Relaxed structures from a DFT study of an O vacancy near the interface of amorphous Al2O3 on amorphous InGaZnO4

They can include metastable forms and reference structures, such as a clean host or a free molecule. Learned potentials proposed many of the starting structures, and made any amorphous part.

A periodic cell (Al52Ga20In20O157Zn20, charge +1, net moment 1 μB), relaxed in HSE06:
269
Lattice="11 0 0 0 11 0 0 0 25.6374" pbc="T T T"
O 7.584 9.447 0.195
O 0.226 9.906 0.223
Ga 8.306 3.73 0.295
In 2.58 3.949 0.479
Zn 3.483 0.543 0.589
O 5.678 7.175 0.643
Zn 6.93 0.215 0.673
Ga 5.673 5.288 1.072
O 8.978 5.316 1.05
In 3.558 7.505 1.057
O 1.374 7.717 1.112
In 9.392 9.046 1.072
O 5.831 3.201 1.166
In 10.958 6.118 1.171
O 3.823 5.386 1.281
O 3.318 9.817 1.525
O 3.012 2.182 1.59
O 9.08 2.668 1.605
Zn 10.99 2.869 1.613
O 0.386 0.935 1.704
Zn 1.449 9.652 1.833
O 0.918 4.453 2.179
O 5.812 0.265 2.316
O 9.647 7.507 2.515
O 8.785 10.563 2.455
Ga 5.807 2.086 2.563
O 6.366 5.555 2.848
Zn 8.422 5.777 2.916
Ga 10.354 0.28 3.069
O 4.271 7.705 3.053
Ga 2.828 2.006 3.403
In 4.262 9.875 3.42
Zn 8.846 2.847 3.519
O 0.384 9.708 3.478
O 1.057 6.699 3.676
O 7.159 2.035 3.806
O 4.582 2.644 3.857
Ga 10.74 7.954 3.949
Zn 4.987 4.658 3.977
Ga 1.352 4.857 3.963
O 2.875 0.321 4.061
In 7.363 10.895 4.129
O 9.285 4.547 4.246
Zn 2.872 7.109 4.264
In 5.993 7.323 4.283
O 1.638 2.99 4.355
O 6.006 9.376 4.386
O 10.111 1.447 4.461
O 3.206 5.173 4.555
O 7.873 6.901 5.001
Zn 1.603 10.174 5.023
O 2.958 8.823 5.115
Ga 5.676 2.392 5.501
O 6.156 4.189 5.513
O 8.743 10.063 5.48
Zn 0.128 2.957 5.674
O 10.616 8.103 5.736
O 6.543 0.861 5.925
O 0.853 4.911 5.875
In 8.228 5.006 5.941
O 5.036 6.839 6.117
In 2.781 4.037 6.374
In 9.761 0.537 6.463
O 4.117 2.318 6.582
In 8.64 8.227 6.561
Zn 0.27 6.539 6.723
O 0.815 10.742 6.714
In 3.855 8.306 6.925
O 9.718 2.595 7.013
Zn 2.716 0.947 7.135
O 1.478 2.543 7.191
O 4.129 10.402 7.296
Zn 5.62 5.406 7.384
O 9.38 6.306 7.359
O 1.723 7.705 7.607
In 6.354 10.82 7.665
O 7.413 4.439 7.771
O 7.049 8.819 7.801
Ga 0.817 9.319 7.915
O 3.983 4.497 7.997
O 8.43 0.423 8.123
In 8.078 2.557 8.479
O 6.077 1.888 8.643
Ga 4.411 2.725 8.556
O 10.125 9.064 8.635
In 0.244 3.022 8.826
Zn 8.54 5.514 8.999
O 4.187 8.337 9.022
O 3.327 1.18 9.133
Ga 3.876 10.233 9.188
O 5.908 6.121 9.278
O 1.965 9.783 9.353
O 10.966 1.104 9.578
O 9.421 3.785 9.611
Zn 2.257 7.615 9.574
In 6.285 8.148 9.637
O 5.692 10.386 9.779
In 9.365 10.912 9.943
O 1.691 3.9 10.001
Ga 9.984 7.901 10.129
Zn 1.662 0.512 10.184
O 8.325 7.056 10.219
O 4.531 3.445 10.368
Ga 4.702 5.304 10.382
O 0.491 6.936 10.386
Zn 6.136 1.238 10.549
O 8.089 1.478 10.58
O 3.217 6.447 10.776
Ga 2.883 3.022 11.18
O 9.754 9.376 11.286
In 1.241 5.351 11.578
In 9.175 2.839 11.7
O 2.184 1.433 11.753
O 3.374 9.388 11.884
O 5.446 5.95 12.036
Zn 7.542 6.266 11.966
Ga 4.221 7.538 12
O 5.883 8.506 11.963
O 5.274 1.228 12.248
O 10.933 3.727 12.159
O 8.132 4.516 12.413
Zn 4.997 10.346 12.429
O 2.864 4.271 12.499
O 10.156 1.175 12.843
Ga 0.979 1.315 13.124
Ga 9.793 8.918 13.069
O 8.293 7.751 13.201
Zn 4.363 4.908 13.446
O 0.549 8.276 13.432
Ga 2.28 9.138 13.366
O 3.272 7.373 13.539
Ga 5.95 2.049 13.707
O 0.636 5.587 13.657
O 7.799 2.204 13.828
Ga 6.688 8.444 13.764
Al 10.998 3.996 13.902
O 5.88 3.85 14.034
O 1.508 10.772 13.971
Al 7.766 4.068 14.079
O 6.261 10.194 14.092
O 1.021 2.648 14.368
O 9.479 9.944 14.538
Al 0.672 6.966 14.646
In 9.313 1.074 14.807
O 9.491 3.877 14.858
O 7.481 5.58 15.062
O 3.079 9.235 15.148
O 5.764 7.622 15.238
Al 3.65 7.517 15.347
O 5.342 1.458 15.395
O 4.149 5.71 15.369
O 10.205 7.227 15.569
Al 1.919 10.441 15.71
Al 6.215 10.941 15.69
Al 5.848 5.698 15.849
O 1.982 6.767 15.765
O 3.088 3.413 15.884
Al 9.823 8.966 15.959
Al 1.403 2.557 16.129
Al 2.505 5.068 16.139
Al 8.657 6.485 16.071
O 7.862 0.301 16.249
O 2.226 1.018 16.329
Al 4.621 2.766 16.432
O 0.716 4.282 16.422
O 8.223 8.249 16.387
O 0.406 9.672 16.429
O 10.539 1.892 16.458
Al 9.86 3.594 16.691
O 5.767 4.105 16.801
O 5.549 9.769 16.815
Al 6.534 8.231 16.942
O 8.102 2.804 17.248
O 8.942 5.149 17.224
O 3.968 7.691 17.3
O 6.67 6.407 17.378
Al 7.307 4.311 17.637
O 2.701 10.172 17.706
Al 7.954 1.152 17.798
Al 4.185 9.338 17.836
O 4.315 1.907 17.937
O 2.608 5.247 17.9
Al 2.647 1.065 18.147
O 1.55 2.556 18.142
Al 0.946 9.582 18.133
Al 2.752 6.91 18.354
Al 1.131 4.357 18.494
O 10.308 3.513 18.553
O 1.388 7.964 18.615
O 6.536 0.538 18.67
Al 10.908 1.826 18.716
O 6.767 8.506 18.726
O 9.354 0.851 18.836
O 10.246 9.14 18.789
O 0.866 0.216 18.88
O 0.112 5.781 18.902
Al 9.47 5.058 19.236
Al 7.215 6.787 19.155
O 7.468 4.74 19.346
Al 10.694 7.453 19.347
O 8.945 6.836 19.378
Al 5.144 1.504 19.468
O 4.56 9.361 19.619
Al 6.43 9.971 19.781
Al 9.557 10.389 19.804
O 3.329 0.868 19.904
O 3.474 6.778 19.963
O 1.861 4.311 20.302
O 5.954 6.393 20.354
O 5.977 2.803 20.453
O 0.48 1.912 20.56
O 8.038 10.176 20.575
Al 1.1 0.246 20.685
Al 4.849 7.771 20.725
Al 6.148 4.626 20.777
O 5.589 0.35 20.876
O 2.081 9.794 20.947
O 9.785 4.705 20.966
Al 2.954 5.496 21.041
Al 3.813 10.46 20.951
O 0.098 7.498 21.081
O 10.543 10.561 21.272
Al 1.336 3.097 21.441
O 6.186 8.789 21.437
O 4.362 4.564 21.629
Al 6.59 1.669 21.808
Al 0.073 5.773 21.836
Al 1.682 8.172 21.806
O 3.629 8.266 22.007
O 8.249 2.337 22.222
O 1.848 6.306 22.166
Al 7.536 9.6 22.156
O 7.169 4.846 22.302
Al 8.851 4.197 22.384
O 2.67 2.448 22.477
O 0.5 4.023 22.648
O 3.902 10.932 22.747
Al 4.137 3.357 22.908
Al 10.426 10.068 22.946
O 6.997 0.094 23.025
O 8.988 8.98 22.997
O 5.601 2.382 23.122
O 9.78 5.892 23.111
Al 2.446 0.808 23.164
O 0.781 8.949 23.295
O 5.005 6.43 23.603
Al 4.143 7.905 23.631
Al 6.54 5.722 23.714
Al 8.702 1.714 23.825
Al 9.232 7.37 23.807
Al 5.359 10.835 23.751
O 10.061 0.517 24.044
O 9.313 3.512 24.167
O 7.547 7.111 24.216
O 5.369 9.118 24.235
Al 0.092 3.924 24.321
O 4.052 3.465 24.669
O 2.812 8.043 24.747
O 2.068 0.487 24.809
Al 5.713 2.639 25.017
Al 1.036 8.403 25.027
O 6.678 4.571 25.093
O 5.182 0.809 25.225
O 7.521 1.923 25.158
O 0.989 5.111 25.231
O 10.268 7.655 25.208
Al 6.542 8.199 25.2
O 0.534 2.539 25.31
Al 0.423 0.725 25.476

A periodic cell (Al52Ga20In20O157Zn20), relaxed in HSE06:
269
Lattice="11 0 0 0 11 0 0 0 25.6374" pbc="T T T"
O 7.581 9.451 0.209
O 0.235 9.906 0.221
Ga 8.31 3.732 0.302
Zn 3.463 0.549 0.541
In 2.595 3.955 0.47
Zn 6.891 0.208 0.637
O 5.689 7.194 0.645
In 3.57 7.516 1.049
Ga 5.686 5.305 1.066
O 8.992 5.312 1.066
O 1.385 7.717 1.109
In 9.398 9.055 1.066
O 5.862 3.211 1.176
In 10.965 6.122 1.156
O 3.835 5.395 1.291
O 3.331 9.827 1.523
O 3.033 2.19 1.585
O 9.088 2.668 1.615
Zn 10.999 2.87 1.61
O 0.404 0.935 1.708
Zn 1.46 9.659 1.818
O 0.923 4.459 2.179
O 5.835 0.266 2.325
O 9.657 7.513 2.519
O 8.813 10.549 2.486
Ga 5.829 2.087 2.562
O 6.38 5.569 2.852
Zn 8.439 5.782 2.921
Ga 10.378 0.282 3.076
O 4.286 7.715 3.052
Ga 2.848 2.006 3.392
In 4.285 9.884 3.407
Zn 8.858 2.847 3.523
O 0.412 9.71 3.482
O 1.073 6.703 3.684
O 7.17 2.038 3.821
O 4.601 2.647 3.855
Ga 10.755 7.96 3.946
Zn 5.003 4.659 3.97
Ga 1.366 4.86 3.956
O 2.902 0.328 4.073
In 7.386 10.892 4.134
O 9.291 4.546 4.257
Zn 2.887 7.114 4.256
In 6.006 7.327 4.285
O 1.662 2.991 4.352
O 6.02 9.38 4.393
O 10.129 1.447 4.475
O 3.221 5.176 4.551
O 7.883 6.904 5.015
Zn 1.626 10.174 5.02
O 2.975 8.82 5.122
Ga 5.699 2.388 5.496
O 6.166 4.19 5.518
O 8.753 10.066 5.506
Zn 0.137 2.95 5.664
O 10.627 8.098 5.736
O 6.565 0.86 5.935
O 0.862 4.901 5.867
In 8.233 5.008 5.949
O 5.051 6.833 6.12
In 2.795 4.022 6.355
In 9.777 0.535 6.487
O 4.134 2.309 6.575
In 8.658 8.225 6.576
Zn 0.281 6.529 6.714
O 0.831 10.732 6.713
In 3.867 8.296 6.928
O 9.732 2.594 7.027
Zn 2.735 0.936 7.12
O 1.491 2.533 7.181
O 4.148 10.392 7.295
Zn 5.625 5.397 7.389
O 9.395 6.299 7.364
O 1.732 7.689 7.607
In 6.369 10.816 7.671
O 7.425 4.436 7.781
O 7.058 8.812 7.809
Ga 0.823 9.305 7.909
O 3.982 4.487 7.988
O 8.439 0.421 8.146
In 8.088 2.558 8.502
O 6.082 1.891 8.65
Ga 4.413 2.719 8.554
O 10.132 9.052 8.627
In 0.248 3.015 8.809
Zn 8.56 5.507 9.008
O 4.196 8.328 9.024
O 3.334 1.169 9.116
Ga 3.885 10.222 9.185
O 5.903 6.109 9.283
O 1.974 9.768 9.345
O 10.974 1.087 9.541
O 9.442 3.788 9.626
Zn 2.252 7.594 9.575
In 6.29 8.136 9.641
O 5.699 10.384 9.782
O 1.668 3.888 10.018
In 9.368 10.929 9.98
Ga 9.985 7.9 10.125
Zn 1.67 0.506 10.153
O 8.324 7.055 10.215
O 4.514 3.439 10.368
Ga 4.696 5.297 10.389
O 0.482 6.918 10.384
Zn 6.14 1.24 10.552
O 8.092 1.502 10.587
O 3.214 6.438 10.776
Ga 2.87 3.015 11.192
O 9.752 9.369 11.287
In 1.196 5.323 11.598
O 2.183 1.409 11.729
In 9.193 2.846 11.736
O 3.372 9.379 11.88
O 5.439 5.944 12.04
Zn 7.54 6.273 11.969
Ga 4.215 7.531 11.996
O 5.883 8.497 11.957
O 5.261 1.223 12.241
O 10.94 3.703 12.256
O 8.111 4.52 12.394
Zn 4.988 10.341 12.424
O 2.855 4.266 12.507
O 10.14 1.101 12.792
Ga 0.96 1.266 13.086
Ga 9.794 8.928 13.079
O 8.29 7.762 13.199
O 0.543 8.279 13.431
Ga 2.284 9.128 13.371
Zn 4.354 4.903 13.452
O 3.273 7.372 13.539
O 0.618 5.609 13.643
Ga 5.944 2.042 13.699
O 7.794 2.19 13.781
Ga 6.681 8.442 13.763
O 5.879 3.843 14.028
Al 0.065 3.999 14.041
O 1.514 10.751 13.973
Al 7.761 4.066 14.062
O 6.246 10.191 14.086
O 1.038 2.557 14.339
Al 0.658 6.974 14.649
O 9.489 9.944 14.556
In 9.313 1.076 14.787
O 9.453 3.831 14.84
O 7.478 5.586 15.043
O 5.758 7.617 15.233
O 3.084 9.227 15.153
O 5.335 1.458 15.386
O 4.14 5.705 15.365
Al 3.643 7.509 15.351
O 10.198 7.235 15.582
Al 1.921 10.428 15.725
Al 6.198 10.938 15.687
Al 5.844 5.698 15.836
O 1.976 6.769 15.757
O 3.086 3.408 15.862
Al 9.832 8.976 15.99
Al 1.409 2.531 16.098
O 0.678 4.272 16.127
Al 2.458 5.05 16.107
Al 8.642 6.495 16.071
O 7.846 0.309 16.229
O 2.235 1.004 16.343
O 10.533 1.882 16.434
Al 4.614 2.768 16.428
O 8.216 8.263 16.384
O 0.414 9.679 16.456
Al 9.846 3.581 16.662
O 5.767 4.109 16.787
O 5.535 9.76 16.808
Al 6.53 8.234 16.94
O 8.097 2.801 17.245
O 8.943 5.144 17.201
O 3.962 7.67 17.304
O 6.679 6.408 17.36
Al 7.305 4.31 17.627
O 2.705 10.159 17.712
Al 7.938 1.146 17.785
Al 4.182 9.32 17.848
O 4.311 1.931 17.935
O 2.527 5.222 17.873
O 1.542 2.589 18.094
Al 2.636 1.063 18.166
Al 0.966 9.6 18.181
Al 2.731 6.885 18.344
O 10.329 3.527 18.503
Al 1.159 4.321 18.648
O 1.366 7.938 18.579
O 6.52 0.532 18.652
Al 10.906 1.819 18.716
O 6.751 8.502 18.722
O 9.346 0.843 18.804
O 10.247 9.141 18.776
O 0.891 0.245 18.909
O 0.13 5.755 18.955
Al 7.213 6.787 19.144
Al 9.465 5.054 19.22
O 7.47 4.746 19.331
O 8.949 6.835 19.322
Al 10.694 7.45 19.333
Al 5.138 1.5 19.47
O 4.559 9.351 19.629
Al 6.411 9.974 19.793
Al 9.541 10.387 19.782
O 3.375 0.866 19.878
O 3.472 6.743 19.949
O 1.903 4.253 20.348
O 5.958 6.393 20.346
O 0.412 1.964 20.508
O 5.982 2.81 20.451
O 8.024 10.167 20.553
Al 4.849 7.769 20.724
Al 1.06 0.276 20.825
Al 6.152 4.628 20.785
O 2.031 9.717 20.817
O 5.609 0.355 20.88
Al 3.736 10.443 20.943
O 9.754 4.714 20.953
Al 2.966 5.481 21.065
O 0.068 7.488 21.069
O 10.478 10.552 21.254
Al 1.328 3.03 21.491
O 6.194 8.779 21.451
O 4.393 4.583 21.654
Al 6.594 1.67 21.804
Al 0.052 5.771 21.822
Al 1.657 8.169 21.767
O 3.616 8.261 21.992
O 1.829 6.297 22.144
O 8.252 2.347 22.23
Al 7.55 9.612 22.154
O 7.175 4.853 22.308
Al 8.858 4.196 22.391
O 2.685 2.509 22.541
O 0.449 4.012 22.635
O 3.863 10.933 22.724
Al 4.154 3.366 22.93
Al 10.475 10.119 22.944
O 7.002 0.105 23.029
O 9.009 9.017 23.006
Al 2.314 0.785 23.074
O 5.612 2.379 23.13
O 9.773 5.905 23.107
O 0.771 8.911 23.282
O 5.025 6.471 23.613
Al 4.145 7.939 23.62
Al 6.554 5.744 23.715
Al 5.327 10.867 23.711
Al 8.691 1.711 23.834
Al 9.249 7.402 23.791
O 10.037 0.525 24.089
O 9.311 3.518 24.186
O 7.561 7.136 24.209
O 5.364 9.15 24.233
Al 0.095 3.921 24.32
O 4.102 3.511 24.693
O 2.82 8.05 24.746
O 2.073 0.495 24.795
Al 5.725 2.644 25.024
Al 1.042 8.403 25.015
O 6.697 4.602 25.105
O 5.185 0.817 25.219
O 7.517 1.938 25.168
O 1.002 5.113 25.221
O 10.271 7.654 25.215
Al 6.538 8.216 25.183
O 0.545 2.551 25.324
Al 0.436 0.731 25.462
